Relaxed surfaces of PtGa4 (Im-3m)

Miller indices refer to the conventional cell with roughly a = 5.9 Å. A slab's termination, or an adsorbate's site, needn't be the most stable one. Unless it was free, the lattice is the bulk crystal's, which may come from another functional.

A (211) slab (24 Ga and 6 Pt atoms), relaxed in r2SCAN with the first 12 atoms held:
30
Lattice="5.0158 0 0 0 8.1908 0 0 0 28.4068" pbc="T T F"
Ga 2.508 2.048 11.839
Ga 2.508 6.143 11.839
Ga 0.836 0 13.021
Ga 0.836 4.095 13.021
Pt 3.344 4.095 13.021
Ga 4.18 2.048 14.203
Ga 4.18 6.143 14.203
Pt 0 0 15.386
Ga 2.508 0 15.386
Ga 2.508 4.095 15.386
Ga 0.836 2.048 16.568
Ga 0.836 6.143 16.568
Ga 4.069 1.83 8.121
Ga 3.522 7.38 8.36
Ga 2.805 4.524 8.463
Pt 0.264 4.03 8.718
Ga 1.619 1.901 8.894
Ga 0.867 6.41 9.029
Pt 2.085 8.082 10.461
Ga 4.555 0.444 10.835
Ga 4.808 3.114 10.934
Ga 3.552 7.209 17.473
Ga 3.804 4.539 17.572
Pt 1.258 3.987 17.946
Ga 2.477 2.315 19.378
Ga 1.725 5.996 19.513
Pt 3.08 8.126 19.689
Ga 0.538 0.428 19.944
Ga 4.838 3.284 20.047
Ga 4.291 5.925 20.286

A (211) slab (24 Ga and 6 Pt atoms), relaxed in r2SCAN with the first 10 atoms held:
30
Lattice="5.0158 0 0 0 8.1908 0 0 0 27.2246" pbc="T T F"
Ga 0.836 2.048 11.839
Ga 0.836 6.143 11.839
Pt 1.672 0 13.021
Ga 4.18 0 13.021
Ga 4.18 4.095 13.021
Ga 2.508 2.048 14.203
Ga 2.508 6.143 14.203
Ga 0.836 0 15.386
Ga 0.836 4.095 15.386
Pt 3.344 4.095 15.386
Ga 0.657 0 7.495
Ga 0.296 4.095 7.891
Ga 2.113 2.223 8.305
Ga 2.113 5.968 8.305
Pt 3.246 0 8.408
Ga 4.598 1.858 9.444
Ga 4.598 6.332 9.444
Ga 2.416 4.095 10.144
Ga 1.614 0 10.337
Pt 4.853 4.095 10.724
Ga 4.436 1.881 16.349
Ga 4.436 6.31 16.349
Ga 2.471 0 17.253
Ga 2.129 4.095 17.568
Pt 4.767 0 18.276
Ga 1.036 1.702 19.541
Ga 1.036 6.489 19.541
Pt 1.392 4.095 19.803
Ga 3.037 0 20.058
Ga 3.9 4.095 20.082
